Relaxed point defects in Bi2KNaTi4O12 (R3)

Each is one defect in a periodic cell, named by the atoms that it adds and removes. Nearby atoms may have rearranged, and its site needn't be the most stable one. Unless it was free, the lattice is the bulk crystal's, which may come from another functional.

Ti in place of one Bi atom (Bi5K3Na3O36Ti13, charge +1), loosely relaxed in r2SCAN:
60
Lattice="-8.2614 -4.7697 0 -8.2614 4.7697 0 -2.7538 -1.5899 -9.1743" pbc="T T T"
Ti -2.766 -1.589 -9.079
Ti -13.759 -1.584 -8.99
Ti -8.263 -1.604 -9.014
O -9.659 -5.399 -8.185
O -4.265 -0.91 -8.18
O -10.845 1.525 -8.184
O -13.636 -3.249 -8.07
O -8.16 -3.227 -8.063
O -15.285 -0.891 -8.097
O -9.736 -0.852 -8.077
O -6.89 -0.669 -8.085
O -12.411 -0.64 -8.068
K -13.78 1.557 -7.85
K -8.231 1.595 -7.866
K -11.037 -3.159 -7.838
Ti -8.393 -4.738 -6.624
Ti -5.473 -0.115 -6.61
Ti -10.925 0.103 -6.611
O -9.487 -3.557 -5.699
O -5.941 -1.686 -5.723
O -11.336 -1.422 -5.66
O -3.756 -0.031 -5.68
O -15.122 0.391 -5.669
O -9.347 0.493 -5.724
O -6.593 0.992 -5.656
O -11.859 1.56 -5.678
O -9.207 3.282 -5.679
Bi -13.774 -1.579 -5.264
Bi -8.264 -1.58 -5.212
Ti -2.753 -1.581 -4.97
Ti -10.959 -3.24 -4.369
Ti -5.468 -3.078 -4.381
Ti -8.353 1.568 -4.373
O -12.616 -2.694 -3.621
O -13.368 -0.028 -3.648
O -7.049 2.74 -3.642
O -7.029 -2.584 -3.488
O -9.753 -2.147 -3.473
O -4.223 -1.992 -3.519
O -2.385 -0.114 -3.531
O -8.029 -0.004 -3.457
O -9.949 2.12 -3.545
Na -16.482 0.016 -3.119
Na -11.013 -0.033 -3.064
Na -5.527 0.024 -3.065
Ti -13.754 -1.59 -2.107
Ti -8.273 -1.592 -2.035
Ti -11.012 3.163 -2.037
O -8.551 -3.202 -1.179
O -12.255 -1.041 -1.187
O -14.969 -0.505 -1.236
O -5.806 1.601 -1.179
O -9.449 3.694 -1.202
O -6.751 -1.028 -1.125
O -9.519 -0.589 -1.108
O -3.979 -0.546 -1.123
O -11.279 1.572 -1.132
Bi -11.029 -3.155 -0.614
Bi -13.772 1.569 -0.622
Bi -8.256 1.583 -0.613

Bi in place of one O atom (Bi7K3Na3O35Ti12, charge +1), loosely relaxed in r2SCAN:
60
Lattice="-8.2614 -4.7697 0 -8.2614 4.7697 0 -2.7538 -1.5899 -9.1743" pbc="T T T"
Ti -13.83 -1.553 -9.136
Ti -8.264 -1.667 -9.037
Ti -11.155 3.097 -8.978
O -12.355 -0.728 -8.166
O -9.663 -5.557 -8.086
O -13.698 -3.242 -8.117
O -9.677 -0.729 -8.113
O -6.855 -0.705 -8.056
O -4.201 -0.847 -8.014
O -10.961 1.539 -8.036
K -11.042 -3.185 -7.94
O -15.104 -0.837 -7.88
K -13.784 1.552 -7.881
K -8.264 1.584 -7.908
O -8.227 -3.106 -7.818
Ti -16.645 -0.08 -7.111
Ti -5.49 -0.025 -6.654
Ti -10.873 0.017 -6.635
Bi -13.574 -1.781 -5.776
O -12.328 -4.13 -5.707
O -9.676 -4.069 -5.688
O -16.717 -1.564 -5.726
O -10.916 -1.613 -5.734
O -5.775 -1.617 -5.662
O -12.38 0.778 -5.655
O -9.573 0.781 -5.687
O -6.689 1.11 -5.669
Bi -8.201 -1.94 -5.338
Bi -2.4 -1.386 -5.238
Ti -11.038 -3.153 -4.475
Ti -13.434 1.765 -4.493
Bi -15.617 -0.086 -4.357
Ti -8.203 1.479 -4.377
O -12.574 -2.306 -3.72
O -8.112 -0.201 -3.657
O -9.58 -2.348 -3.48
O -4.047 -2.122 -3.471
O -9.698 2.341 -3.488
O -2.747 0.015 -3.435
O -6.726 -2.397 -3.2
Na -11.022 -0.065 -3.191
Na -5.474 0.015 -3.155
O -13.517 0.216 -3.168
O -6.943 2.208 -3.171
Na -9.142 -4.288 -2.512
Ti -13.803 -1.685 -2.215
Ti -8.256 -1.487 -2.138
Ti -11.06 3.135 -2.029
Bi -5.874 -3.374 -1.367
O -12.198 -0.998 -1.164
O -9.547 -0.56 -1.218
O -11.223 1.528 -1.174
O -8.168 -3.076 -1.05
O -4.108 -0.761 -1.05
O -15.023 -0.652 -1.149
O -6.87 -0.606 -1.129
O -5.301 1.598 -1.127
O -9.593 3.789 -1.033
Bi -11.31 -3.054 -0.619
Bi -8.264 1.473 -0.622

Bi in place of one O atom (Bi7K3Na3O35Ti12, charge +3), relaxed in r2SCAN:
60
Lattice="-8.2614 -4.7697 0 -8.2614 4.7697 0 -2.7538 -1.5899 -9.1743" pbc="T T T"
Ti -8.27 -1.699 -9.081
Ti -13.822 -1.557 -9.01
Ti -11.111 3.074 -8.989
O -9.708 -0.838 -8.2
O -13.681 -3.212 -8.063
O -4.217 -0.844 -8.119
O -12.356 -0.681 -8.117
O -6.894 -0.683 -8.051
O -9.674 -5.545 -8.018
K -11.02 -3.21 -7.975
O -8.162 -3.216 -8.022
O -10.949 1.522 -8
K -13.78 1.552 -7.88
K -8.287 1.565 -7.877
O -15.106 -0.877 -7.828
Ti -8.365 -4.82 -7.042
Ti -5.463 -0.094 -6.682
Ti -10.974 -0.018 -6.65
O -12.28 -4.105 -5.751
O -11.086 -1.664 -5.816
O -5.707 -1.668 -5.735
O -16.845 -1.601 -5.655
O -9.48 0.535 -5.688
O -6.705 1.001 -5.714
O -9.268 -3.793 -5.635
Bi -13.675 -1.926 -5.566
O -12.281 0.844 -5.579
Bi -8.293 -1.594 -5.296
Bi -10.822 3.238 -5.222
Ti -11.006 -3.117 -4.509
Ti -8.277 1.52 -4.442
Ti -13.519 1.718 -4.444
Bi -15.858 -0.082 -4.158
O -7.011 -2.546 -3.654
O -12.475 -2.362 -3.627
O -2.629 -0.044 -3.62
O -6.813 2.562 -3.587
O -9.655 -2.147 -3.508
O -7.968 -0.057 -3.523
O -9.805 2.172 -3.518
O -4.182 -2.087 -3.398
Na -5.382 0.054 -3.155
Na -11.023 -0.066 -3.108
O -13.625 0.223 -3.135
Na -9.404 -4.08 -2.364
Ti -13.733 -1.619 -2.14
Ti -8.214 -1.448 -2.133
Ti -11.047 3.089 -2.016
O -6.627 -0.902 -1.282
Bi -14.114 1.389 -1.19
O -5.418 1.578 -1.192
O -8.058 -3.112 -1.113
O -12.211 -0.977 -1.128
O -14.994 -0.706 -1.063
O -9.433 -0.562 -1.137
O -3.924 -0.601 -1.078
O -11.215 1.534 -1.111
O -9.483 3.713 -1.094
Bi -11.357 -3.065 -0.577
Bi -8.315 1.555 -0.617

Bi in place of one O atom (Bi7K3Na3O35Ti12, charge +5), loosely relaxed in r2SCAN:
60
Lattice="-8.2614 -4.7697 0 -8.2614 4.7697 0 -2.7538 -1.5899 -9.1743" pbc="T T T"
Ti -13.886 -1.458 -9.173
Ti -8.293 -1.632 -9.146
Ti -2.865 -1.649 -9.008
O -8.207 -3.247 -8.199
O -9.736 -0.866 -8.119
O -4.278 -0.865 -8.082
O -6.907 -0.662 -8.051
O -10.96 1.481 -8.074
O -13.655 -3.195 -7.982
K -10.964 -3.214 -7.978
O -9.804 -5.571 -7.916
O -12.424 -0.791 -7.945
K -13.776 1.549 -7.893
K -8.266 1.583 -7.866
O -15.087 -0.859 -7.744
Ti -8.382 -4.785 -7.225
Ti -10.916 0 -6.65
Ti -5.616 -0.185 -6.619
Bi -13.311 -2.079 -6.18
O -12.294 -4.057 -5.708
O -5.853 -1.751 -5.671
O -11.073 -1.668 -5.689
O -9.478 0.564 -5.677
O -8.821 -3.892 -5.572
O -16.777 -1.644 -5.637
O -6.697 0.943 -5.62
O -12.196 0.969 -5.562
Bi -10.709 3.277 -5.273
Bi -8.332 -1.698 -5.211
Bi -15.259 -0.333 -4.684
Ti -8.295 1.496 -4.387
Ti -13.389 1.774 -4.385
Ti -11.165 -3.119 -4.277
O -7.038 -2.906 -3.568
O -2.48 -0.053 -3.586
O -8.002 -0.095 -3.481
O -9.891 2.147 -3.528
O -12.541 -2.517 -3.355
O -9.677 -2.189 -3.435
O -7.094 2.77 -3.376
O -4.278 -1.901 -3.335
Na -11.04 -0.039 -3.206
O -13.437 0.184 -3.178
Na -5.541 0.156 -3.163
Na -8.82 -4.345 -2.729
Ti -13.771 -1.579 -2.062
Ti -2.773 -1.544 -2.053
Ti -8.399 -1.447 -2.069
Bi -5.956 -3.228 -1.401
O -6.735 -0.907 -1.283
O -8.269 -3.079 -1.056
O -15.058 -0.526 -1.104
O -9.574 -0.517 -1.099
O -3.947 -0.415 -1.13
O -11.313 1.635 -1.087
O -5.823 1.639 -1.127
O -9.526 3.815 -1.136
O -12.286 -1.016 -0.985
Bi -8.202 1.598 -0.604
Bi -11.125 -3.151 -0.542

Bi in place of one O atom (Bi7K3Na3O35Ti12, charge -1), loosely relaxed in r2SCAN:
60
Lattice="-8.2614 -4.7697 0 -8.2614 4.7697 0 -2.7538 -1.5899 -9.1743" pbc="T T T"
Ti -13.793 -1.687 -9.048
Ti -8.291 -1.603 -8.995
Ti -10.945 3.19 -8.656
O -15.275 -0.894 -8.128
O -12.381 -0.672 -8.117
O -6.824 -0.717 -8.135
O -13.667 -3.221 -8.042
O -8.127 -3.209 -8.042
O -9.561 -5.333 -7.94
O -9.665 -0.881 -7.944
O -4.217 -0.845 -7.94
K -13.753 1.545 -7.916
O -10.858 1.568 -7.858
K -11.027 -3.138 -7.808
K -8.212 1.536 -7.837
Ti -8.226 -4.74 -6.691
Ti -10.989 -0.015 -6.619
Ti -5.528 0.013 -6.621
O -12.324 -4.144 -5.696
O -5.901 -1.591 -5.725
O -14.926 0.501 -5.749
O -9.476 0.503 -5.673
O -6.773 1.035 -5.656
O -9.401 -3.702 -5.629
O -11.313 -1.565 -5.61
O -16.838 -1.542 -5.624
O -12.216 1.055 -5.643
Bi -11.001 3.146 -5.285
Bi -13.714 -1.71 -5.171
Bi -8.25 -1.531 -5.194
Ti -13.78 1.543 -4.521
Ti -10.997 -3.202 -4.407
Ti -8.297 1.594 -4.418
Na -16.218 0.144 -3.982
O -4.367 -2.033 -3.644
O -2.664 -0.095 -3.633
O -10.012 2.04 -3.645
O -12.579 -2.604 -3.48
O -7.083 -2.588 -3.524
O -13.532 -0.047 -3.507
O -8.009 -0.031 -3.494
O -6.96 2.61 -3.49
O -9.716 -2.204 -3.406
Na -10.991 -0.131 -3.126
Na -5.586 0.084 -3.104
Ti -3.174 -1.788 -2.199
Ti -8.235 -1.653 -2.053
Ti -13.711 -1.583 -2.013
Bi -9.073 4.007 -1.787
O -12.141 -1.065 -1.201
O -9.53 -0.554 -1.176
O -4.124 -0.587 -1.166
O -11.415 1.499 -1.177
O -6.778 -0.844 -1.142
O -5.725 1.633 -1.081
O -8.232 -3.03 -0.901
O -14.734 -0.494 -0.885
Bi -10.983 -3.394 -0.665
Bi -8.247 1.311 -0.67
Bi -5.61 -3.231 -0.628

Bi in place of one O atom (Bi7K3Na3O35Ti12, charge +2, atomic moments summing to 0.8 μB), loosely relaxed in r2SCAN:
60
Lattice="-8.2614 -4.7697 0 -8.2614 4.7697 0 -2.7538 -1.5899 -9.1743" pbc="T T T"
Ti -8.28 -1.69 -9.062
Ti -13.823 -1.557 -9.051
Ti -11.12 3.096 -8.984
O -9.697 -0.787 -8.172
O -13.668 -3.234 -8.096
O -4.199 -0.857 -8.054
O -17.909 -0.811 -8.052
O -12.333 -0.701 -8.126
O -6.878 -0.689 -8.054
K -11.022 -3.206 -7.96
O -10.933 1.52 -8.016
O -8.199 -3.165 -7.908
K -13.786 1.555 -7.871
K -8.276 1.572 -7.91
O -15.057 -0.88 -7.786
Ti -16.621 -0.06 -7.093
Ti -5.47 -0.076 -6.68
Ti -10.935 -0.028 -6.657
O -10.934 -1.675 -5.803
O -12.297 -4.114 -5.723
O -9.554 -4.113 -5.661
O -16.728 -1.651 -5.68
O -5.738 -1.639 -5.679
O -9.441 0.517 -5.682
O -6.695 1.019 -5.727
Bi -13.727 -1.861 -5.634
O -12.308 0.776 -5.629
Bi -8.302 -1.546 -5.286
Bi -2.464 -1.33 -5.261
Ti -11.059 -3.115 -4.498
Ti -13.456 1.728 -4.506
Ti -8.279 1.562 -4.418
Bi -15.801 0.021 -4.283
O -12.467 -2.312 -3.631
O -7.97 -0.12 -3.571
O -6.814 2.525 -3.556
O -9.574 -2.245 -3.528
O -2.735 -0.019 -3.496
O -9.734 2.258 -3.486
O -4.113 -2.163 -3.406
O -6.813 -2.516 -3.32
Na -5.42 0.001 -3.15
O -13.583 0.161 -3.209
Na -11.06 -0.037 -3.124
Na -9.323 -4.169 -2.411
Ti -13.774 -1.624 -2.177
Ti -8.245 -1.453 -2.122
Ti -11.071 3.104 -2.019
Bi -5.907 -3.321 -1.372
O -6.739 -0.804 -1.18
O -9.501 -0.554 -1.173
O -5.398 1.582 -1.19
O -8.151 -3.094 -1.055
O -12.218 -0.986 -1.124
O -15.034 -0.676 -1.141
O -4.007 -0.672 -1.053
O -11.199 1.525 -1.115
O -9.531 3.728 -1.047
Bi -11.368 -3.056 -0.605
Bi -8.315 1.57 -0.618

Bi in place of one O atom (Bi7K3Na3O35Ti12, charge +4, atomic moments summing to 0.8 μB), loosely relaxed in r2SCAN:
60
Lattice="-8.2614 -4.7697 0 -8.2614 4.7697 0 -2.7538 -1.5899 -9.1743" pbc="T T T"
Ti -8.262 -1.678 -9.092
Ti -11.105 3.116 -9.006
O -8.144 -3.284 -8.182
O -9.72 -0.89 -8.115
O -4.238 -0.848 -8.086
O -6.891 -0.685 -8.053
O -10.926 1.489 -8.084
O -9.687 -5.585 -8.006
O -13.647 -3.176 -7.967
O -12.4 -0.757 -7.994
K -10.979 -3.224 -7.919
K -13.754 1.563 -7.906
K -8.27 1.569 -7.884
O -15.019 -0.883 -7.718
Ti -8.35 -4.819 -7.127
Ti -10.951 -0.033 -6.652
Ti -5.509 -0.151 -6.603
Bi -13.589 -1.908 -6.163
O -12.325 -4.1 -5.686
O -9.049 -3.821 -5.668
O -11.167 -1.657 -5.713
O -5.815 -1.728 -5.692
O -16.756 -1.632 -5.661
O -9.49 0.51 -5.68
O -6.723 0.967 -5.706
O -12.235 0.941 -5.61
Bi -8.331 -1.659 -5.248
Bi -10.73 3.199 -5.248
Ti -11.163 -3.118 -4.392
Ti -8.206 1.48 -4.428
Ti -13.458 1.712 -4.416
Bi -15.732 -0.244 -4.176
O -2.519 -0.08 -3.635
O -6.983 -2.669 -3.485
O -9.668 -2.147 -3.494
O -7.967 -0.105 -3.515
O -9.808 2.158 -3.536
O -4.197 -2.028 -3.401
O -6.902 2.488 -3.429
O -12.445 -2.536 -3.328
Na -11.032 -0.045 -3.251
O -13.516 0.142 -3.231
Na -5.476 0.106 -3.16
Na -9.241 -4.063 -2.476
Ti -13.74 -1.648 -2.122
Ti -2.765 -1.562 -2.069
Ti -8.303 -1.419 -2.105
Bi -5.95 -3.27 -1.367
O -6.706 -0.854 -1.268
O -15.07 -0.574 -1.189
O -3.942 -0.457 -1.161
O -9.529 -0.509 -1.13
O -11.287 1.627 -1.098
O -5.697 1.642 -1.07
O -9.518 3.805 -1.124
O -8.177 -3.037 -1.018
O -12.266 -0.987 -1.013
Bi -8.157 1.585 -0.608
Bi -11.223 -3.093 -0.51
Ti -11.069 0.127 -0.032

Bi in place of one Na atom (Bi7K3Na2O36Ti12, charge +4), loosely relaxed in r2SCAN:
60
Lattice="-8.2614 -4.7697 0 -8.2614 4.7697 0 -2.7538 -1.5899 -9.1743" pbc="T T T"
Ti -8.252 -1.581 -9.012
Ti -13.776 -1.6 -8.938
Ti -2.756 -1.586 -8.935
O -9.637 -5.43 -8.147
O -8.142 -3.22 -8.106
O -9.744 -0.88 -8.087
O -4.23 -0.861 -8.089
O -15.246 -0.849 -8.072
O -12.388 -0.667 -8.055
O -10.894 1.522 -8.131
O -13.679 -3.223 -7.998
O -6.91 -0.676 -8.043
K -11.021 -3.194 -7.863
K -5.511 -3.165 -7.863
K -8.255 1.59 -7.865
Ti -11.024 -0.024 -6.66
Ti -16.508 0.003 -6.629
Ti -5.526 0.016 -6.516
O -9.447 -3.666 -5.699
O -16.883 -1.577 -5.708
O -11.35 -1.581 -5.674
O -14.978 0.479 -5.685
O -9.472 0.49 -5.696
O -12.203 1.089 -5.69
O -12.223 -4.311 -5.583
O -5.876 -1.578 -5.581
O -6.682 1.098 -5.547
Bi -8.276 -1.662 -5.288
Bi -2.694 -1.551 -5.268
Bi -13.838 -1.542 -5.271
Ti -11.038 -3.057 -4.46
Ti -8.38 1.502 -4.47
Ti -13.643 1.552 -4.472
O -7.224 -2.907 -3.52
O -12.646 -2.617 -3.506
O -9.765 -2.065 -3.531
O -4.212 -2.044 -3.494
O -15.439 -1.824 -3.524
O -13.416 -0.05 -3.54
O -7.965 -0.09 -3.491
O -2.127 -0.028 -3.514
O -9.871 2.111 -3.54
Na -11.01 -0.005 -3.07
Na -5.515 0.002 -3.122
Bi -8.256 -4.764 -2.881
Ti -13.651 -1.611 -2.105
Ti -8.305 -1.483 -2.107
Ti -11.087 3.098 -2.101
O -8.641 -3.306 -1.299
O -15.05 -0.421 -1.311
O -9.34 3.697 -1.314
O -6.755 -1.088 -1.18
O -3.938 -0.532 -1.153
O -5.813 1.62 -1.162
O -12.281 -0.989 -1.107
O -9.524 -0.626 -1.086
O -11.225 1.602 -1.105
Bi -5.476 -3.13 -0.623
Bi -8.246 1.545 -0.62
Bi -11.064 -3.166 -0.546

Bi in place of one Na atom (Bi7K3Na2O36Ti12, charge +2), loosely relaxed in r2SCAN:
60
Lattice="-8.2614 -4.7697 0 -8.2614 4.7697 0 -2.7538 -1.5899 -9.1743" pbc="T T T"
Ti -13.772 -1.591 -8.996
Ti -8.265 -1.588 -9.01
Ti -2.762 -1.589 -8.987
O -9.645 -5.441 -8.126
O -13.662 -3.228 -8.076
O -8.148 -3.229 -8.089
O -15.248 -0.862 -8.088
O -9.748 -0.868 -8.092
O -4.231 -0.862 -8.117
O -12.397 -0.666 -8.084
O -6.895 -0.667 -8.085
O -10.903 1.537 -8.121
K -11.017 -3.184 -7.86
K -5.508 -3.177 -7.861
K -8.261 1.591 -7.861
Ti -16.515 0.001 -6.621
Ti -11.022 -0.015 -6.61
Ti -5.519 0.004 -6.585
O -12.242 -4.255 -5.665
O -9.45 -3.709 -5.661
O -16.836 -1.567 -5.667
O -11.336 -1.577 -5.664
O -5.809 -1.58 -5.658
O -15 0.505 -5.662
O -9.484 0.504 -5.678
O -12.205 1.075 -5.67
O -6.715 1.056 -5.645
Bi -13.811 -1.593 -5.22
Bi -8.258 -1.61 -5.228
Bi -2.758 -1.557 -5.217
Ti -11.046 -3.135 -4.435
Ti -8.307 1.542 -4.439
Ti -13.717 1.587 -4.439
O -7.09 -2.653 -3.515
O -12.613 -2.61 -3.502
O -9.726 -2.114 -3.529
O -4.211 -2.079 -3.499
O -7.967 -0.069 -3.49
O -13.485 -0.048 -3.527
O -2.421 -0.036 -3.504
O -9.832 2.168 -3.53
O -7.015 2.702 -3.511
Na -11.012 -0.006 -3.092
Na -5.51 0.002 -3.108
Bi -8.27 -4.77 -2.985
Ti -13.704 -1.633 -2.087
Ti -2.824 -1.627 -2.084
Ti -8.261 -1.512 -2.089
O -8.549 -3.248 -1.258
O -15.048 -0.508 -1.262
O -9.426 3.751 -1.267
O -12.258 -1.017 -1.142
O -6.74 -1.044 -1.148
O -9.508 -0.582 -1.126
O -3.987 -0.561 -1.132
O -11.264 1.589 -1.134
O -5.781 1.591 -1.137
Bi -11.045 -3.165 -0.585
Bi -5.495 -3.155 -0.597
Bi -8.264 1.573 -0.597

Bi in place of one Na atom (Bi7K3Na2O36Ti12, charge +3, atomic moments summing to 0.9 μB), relaxed in r2SCAN:
60
Lattice="-8.2614 -4.7697 0 -8.2614 4.7697 0 -2.7538 -1.5899 -9.1743" pbc="T T T"
Ti -13.773 -1.595 -8.968
Ti -8.259 -1.583 -9.007
Ti -2.756 -1.586 -8.967
O -9.639 -5.433 -8.134
O -8.144 -3.226 -8.091
O -15.249 -0.854 -8.076
O -9.746 -0.873 -8.087
O -4.233 -0.863 -8.109
O -12.391 -0.665 -8.071
O -6.901 -0.669 -8.065
O -10.897 1.53 -8.13
O -13.67 -3.228 -8.042
K -11.018 -3.188 -7.862
K -5.508 -3.172 -7.861
K -8.26 1.592 -7.862
Ti -16.514 0.002 -6.622
Ti -11.022 -0.02 -6.634
Ti -5.522 0.01 -6.561
O -9.454 -3.695 -5.673
O -16.855 -1.573 -5.679
O -11.342 -1.578 -5.668
O -14.994 0.492 -5.664
O -9.48 0.499 -5.686
O -12.206 1.082 -5.681
O -12.233 -4.28 -5.633
O -5.838 -1.581 -5.63
O -6.702 1.071 -5.603
Bi -8.257 -1.65 -5.254
Bi -13.839 -1.568 -5.241
Bi -2.72 -1.543 -5.237
Ti -8.349 1.515 -4.455
Ti -13.671 1.57 -4.458
Ti -11.044 -3.09 -4.449
O -7.13 -2.731 -3.519
O -12.629 -2.612 -3.506
O -9.744 -2.099 -3.525
O -4.212 -2.062 -3.499
O -7.971 -0.083 -3.493
O -13.456 -0.05 -3.532
O -2.33 -0.036 -3.507
O -9.847 2.143 -3.528
O -7.069 2.779 -3.513
Na -11.011 -0.005 -3.08
Na -5.513 0.001 -3.115
Bi -8.257 -4.764 -2.964
Ti -13.681 -1.622 -2.092
Ti -8.279 -1.499 -2.093
Ti -11.084 3.125 -2.089
O -8.587 -3.273 -1.278
O -15.051 -0.469 -1.286
O -9.387 3.73 -1.29
O -6.746 -1.066 -1.159
O -12.269 -1.001 -1.125
O -9.517 -0.602 -1.107
O -3.963 -0.546 -1.138
O -11.248 1.597 -1.116
O -5.796 1.605 -1.145
Bi -11.049 -3.167 -0.573
Bi -5.486 -3.145 -0.612
Bi -8.256 1.564 -0.61

Bi in place of one Ti atom (Bi7K3Na3O36Ti11, charge +1), loosely relaxed in r2SCAN:
60
Lattice="-8.2614 -4.7697 0 -8.2614 4.7697 0 -2.7538 -1.5899 -9.1743" pbc="T T T"
Ti -13.767 -1.588 -8.988
Ti -8.266 -1.59 -8.997
Ti -2.756 -1.585 -9.011
O -8.125 -3.222 -8.1
O -15.275 -0.876 -8.089
O -9.743 -0.893 -8.062
O -4.226 -0.886 -8.079
O -12.414 -0.663 -8.085
O -6.894 -0.625 -8.099
O -10.871 1.524 -8.075
O -9.666 -5.436 -8.036
O -13.647 -3.216 -8.047
K -11.02 -3.18 -7.854
K -13.766 1.587 -7.879
K -8.256 1.595 -7.848
Ti -8.263 -4.77 -6.604
Ti -11.009 0.019 -6.606
Ti -5.515 -0.014 -6.606
O -12.243 -4.281 -5.674
O -9.445 -3.669 -5.699
O -16.836 -1.56 -5.653
O -11.347 -1.582 -5.651
O -5.858 -1.588 -5.713
O -14.969 0.511 -5.673
O -9.475 0.496 -5.694
O -12.205 1.081 -5.673
O -6.716 1.067 -5.639
Bi -2.755 -1.573 -5.403
Bi -13.769 -1.588 -5.184
Bi -8.276 -1.583 -5.208
Ti -5.555 -3.205 -4.441
Ti -11.019 -3.124 -4.44
Ti -8.212 1.565 -4.429
O -4.292 -1.932 -3.638
O -2.287 -0.077 -3.629
O -9.948 2.028 -3.632
O -12.587 -2.641 -3.499
O -7.084 -2.616 -3.516
O -9.743 -2.099 -3.502
O -13.455 -0.034 -3.498
O -7.97 -0.044 -3.493
O -7.004 2.68 -3.487
Na -11.017 -0.099 -3.09
Na -16.427 0.04 -3.096
Na -5.588 0.058 -3.097
Bi -11.012 3.177 -2.217
Ti -8.259 -1.591 -2.053
Ti -13.768 -1.594 -2.047
O -3.998 -0.375 -1.157
O -11.44 1.469 -1.171
O -9.326 3.655 -1.158
O -8.486 -3.197 -1.13
O -12.227 -1.116 -1.127
O -6.747 -0.999 -1.146
O -9.515 -0.584 -1.123
O -14.944 -0.513 -1.105
O -5.848 1.606 -1.121
Bi -11.034 -3.101 -0.595
Bi -13.821 1.558 -0.59
Bi -8.203 1.554 -0.592

Bi in place of one Ti atom (Bi7K3Na3O36Ti11, charge -1), relaxed in r2SCAN:
60
Lattice="-8.2614 -4.7697 0 -8.2614 4.7697 0 -2.7538 -1.5899 -9.1743" pbc="T T T"
Ti -13.734 -1.624 -9.063
Ti -2.804 -1.607 -9.079
Ti -8.253 -1.539 -9.086
O -9.711 -5.373 -8.301
O -8.069 -3.207 -8.301
O -15.279 -0.951 -8.297
O -13.648 -3.227 -8.081
O -9.756 -0.893 -8.103
O -4.238 -0.877 -8.099
O -6.901 -0.661 -8.096
O -12.421 -0.644 -8.088
O -10.881 1.544 -8.094
K -11.049 -3.162 -7.876
K -5.48 -3.161 -7.875
K -8.265 1.549 -7.879
Bi -8.263 -4.77 -6.621
Ti -11.022 0.002 -6.598
Ti -5.51 -0.003 -6.573
O -12.296 -4.165 -5.655
O -9.649 -3.351 -5.654
O -8.792 2.862 -5.656
O -5.725 -1.585 -5.643
O -11.506 -1.486 -5.618
O -9.483 0.327 -5.638
O -14.6 0.483 -5.645
O -6.766 0.981 -5.643
O -12.059 1.168 -5.601
Bi -13.705 -1.674 -5.186
Bi -2.835 -1.61 -5.174
Bi -8.257 -1.494 -5.178
Ti -13.776 1.553 -4.36
Ti -10.98 -3.165 -4.349
Ti -8.286 1.619 -4.349
O -12.658 -2.652 -3.469
O -7.089 -2.696 -3.472
O -9.772 -1.986 -3.47
O -7.938 -0.082 -3.457
O -2.373 -0.006 -3.483
O -9.911 2.103 -3.475
O -7.052 2.709 -3.478
O -4.229 -2.031 -3.443
O -13.38 -0.072 -3.439
Na -11.008 0.015 -3.108
Na -5.518 0.008 -3.108
Na -16.517 -0.01 -2.983
Ti -13.742 -1.583 -2.095
Ti -8.269 -1.587 -2.093
Ti -11.026 3.166 -2.09
O -8.619 -3.197 -1.196
O -12.196 -1.113 -1.174
O -6.738 -1.054 -1.191
O -14.989 -0.551 -1.176
O -3.951 -0.471 -1.185
O -11.294 1.601 -1.157
O -5.833 1.581 -1.156
O -9.463 3.702 -1.168
O -9.471 -0.523 -1.124
Bi -5.523 -3.175 -0.765
Bi -11.018 -3.185 -0.631
Bi -8.26 1.591 -0.61
